Relaxed structures: Fd-3m YRh2(111) on Fm-3m Au(111)

1 cell of YRh2(111) on 3 of Au(111), with [1-10] along [1-21]; the film is strained by −4.8% and −4.8% in the plane and +4.3% along its normal. The learned potential PET-MAD placed the film on the substrate, for up to three pairs of terminations. DFT then relaxed up to 6 Å on each side of the interface, with the rest of the substrate held and the rest of the film rigid, and the same atoms of each slab alone.

The interface (15 Au, 12 Rh and 6 Y atoms), relaxed in r2SCAN+rVV10:
33
Lattice="0 5.0357 0 -4.361 -2.5178 0 0 0 38.4" pbc="T T F"
Au -4.359 -0.842 6.994
Au -2.906 1.676 6.994
Au -1.452 4.194 6.994
Au -2.907 -0.004 9.422
Au -1.454 2.514 9.422
Au 0 5.032 9.422
Au -2.907 -1.679 11.793
Au -1.454 0.839 11.793
Au 0 3.357 11.793
Au -4.344 -0.841 14.146
Au -2.906 1.687 14.144
Au -1.448 4.188 14.153
Au -2.913 0.02 16.56
Au -4.359 2.496 16.56
Au -1.423 2.516 16.554
Rh -1.435 0.834 18.749
Y -2.887 3.356 19.047
Rh -2.901 0.828 20.91
Rh -0.708 2.11 20.902
Rh -0.698 4.608 20.908
Y -2.891 3.351 22.45
Rh -4.345 0.832 23.175
Y -1.437 0.834 23.707
Rh -3.617 -0.42 25.398
Rh -3.617 2.098 25.396
Rh -1.437 3.356 25.397
Y -1.438 0.839 27.02
Rh -2.892 3.357 27.693
Y -4.343 0.838 28.157
Rh -4.351 -1.682 29.879
Rh -2.147 -0.414 29.869
Rh -2.154 2.079 29.865
Y -4.336 0.833 31.365

The strained slab of Fd-3m YRh2(111) alone (12 Rh and 6 Y atoms), relaxed in r2SCAN+rVV10:
18
Lattice="0 5.0357 0 -4.361 -2.5178 0 0 0 25.92" pbc="T T F"
Rh -1.436 0.839 6.659
Y -2.885 3.355 7.045
Rh -2.886 0.825 8.828
Rh -0.711 2.09 8.835
Rh -0.696 4.606 8.799
Y -2.888 3.349 10.405
Rh -4.345 0.834 11.046
Y -1.436 0.833 11.623
Rh -3.617 -0.419 13.294
Rh -3.617 2.099 13.293
Rh -1.437 3.357 13.293
Y -1.438 0.84 14.916
Rh -2.892 3.358 15.589
Y -4.343 0.839 16.053
Rh -4.351 -1.681 17.775
Rh -2.146 -0.413 17.765
Rh -2.153 2.08 17.761
Y -4.336 0.834 19.261

The interface (15 Au, 12 Rh and 6 Y atoms), relaxed in r2SCAN+rVV10:
33
Lattice="0 5.0357 0 -4.361 -2.5178 0 0 0 38.4" pbc="T T F"
Au -4.359 -0.842 7.576
Au -2.906 1.676 7.576
Au -1.452 4.194 7.576
Au -2.907 -0.004 10.004
Au -1.454 2.514 10.004
Au 0 5.032 10.004
Au -2.907 -1.679 12.375
Au -1.454 0.839 12.375
Au 0 3.357 12.375
Au -1.444 -0.823 14.738
Au -2.881 1.663 14.737
Au -0.015 1.67 14.742
Au -2.999 -0.046 17.16
Au -4.255 2.449 17.159
Au -1.436 2.629 17.168
Y -1.443 0.834 19.35
Rh -2.909 -1.676 19.549
Y -4.357 0.832 20.305
Rh -4.344 -1.674 21.929
Rh -2.175 -0.432 21.901
Rh -2.187 2.097 21.884
Y -0.003 3.359 23.593
Rh -1.465 0.84 24.137
Y -2.915 -1.677 24.777
Rh -0.737 -0.417 26.415
Rh -2.905 0.835 26.42
Rh -0.739 2.089 26.417
Y -2.917 -1.68 28.109
Rh -0.009 3.354 28.625
Y -1.465 0.838 29.476
Rh -3.644 -0.422 30.81
Rh -3.642 2.104 30.797
Rh -1.465 3.355 30.805

The strained slab of Fd-3m YRh2(111) alone (12 Rh and 6 Y atoms), relaxed in r2SCAN+rVV10:
18
Lattice="0 5.0357 0 -4.361 -2.5178 0 0 0 25.6" pbc="T T F"
Y -1.462 0.855 6.796
Rh -2.962 -1.633 7.476
Y -0.002 3.351 8.235
Rh -2.154 2.044 9.606
Rh -2.162 -0.468 9.801
Rh -4.315 -1.702 9.877
Y -0.004 3.353 11.484
Rh -1.492 0.859 12.002
Y -2.931 -1.669 12.651
Rh -0.753 -0.409 14.288
Rh -2.921 0.843 14.293
Rh -0.754 2.097 14.29
Y -2.932 -1.672 15.982
Rh -0.025 3.362 16.498
Y -1.48 0.846 17.349
Rh -3.659 -0.414 18.683
Rh -3.657 2.112 18.671
Rh -1.48 3.363 18.678

The interface (15 Au, 12 Rh and 6 Y atoms), relaxed in r2SCAN+rVV10:
33
Lattice="0 5.0357 0 -4.361 -2.5178 0 0 0 38.4" pbc="T T F"
Au -4.359 -0.842 6.824
Au -2.906 1.676 6.824
Au -1.452 4.194 6.824
Au -2.907 -0.004 9.252
Au -1.454 2.514 9.252
Au 0 5.032 9.252
Au -2.907 -1.679 11.623
Au -1.454 0.839 11.623
Au 0 3.357 11.623
Au -4.288 -0.892 13.951
Au -1.46 -0.759 13.981
Au -2.994 1.626 14.045
Au -1.414 2.546 16.04
Au -3.55 1.183 17.363
Au -0.644 1.149 18.147
Y -2.089 3.684 18.646
Rh -4.117 2.179 20.239
Rh -4.17 -0.308 20.588
Rh -1.946 0.949 20.639
Y -2.016 3.52 22.064
Rh -3.511 1.062 22.733
Y -0.585 1.035 23.32
Rh -2.787 -0.191 24.963
Rh -2.787 2.327 24.961
Rh -0.606 3.585 24.962
Y -0.608 1.067 26.634
Rh -2.061 3.585 27.207
Y -3.516 1.066 27.836
Rh -3.512 -1.469 29.45
Rh -1.35 -0.195 29.461
Rh -1.33 2.332 29.453
Y -3.515 1.064 31.183
Rh -0.6 1.069 31.597

The strained slab of Fd-3m YRh2(111) alone (12 Rh and 6 Y atoms), relaxed in r2SCAN+rVV10:
18
Lattice="0 5.0357 0 -4.361 -2.5178 0 0 0 25.92" pbc="T T F"
Y -2.192 3.66 6.616
Rh -2.191 1.157 7.918
Rh -4.343 -0.163 8.182
Rh -0.041 4.912 8.324
Y -2.115 3.591 9.845
Rh -3.505 1.046 10.377
Y -0.629 1.061 11.039
Rh -2.774 -0.207 12.637
Rh -2.774 2.311 12.636
Rh -0.593 3.569 12.636
Y -0.595 1.051 14.308
Rh -2.049 3.57 14.882
Y -3.503 1.051 15.51
Rh -3.499 -1.485 17.125
Rh -1.337 -0.211 17.135
Rh -1.317 2.316 17.127
Y -3.502 1.049 18.857
Rh -0.587 1.053 19.271
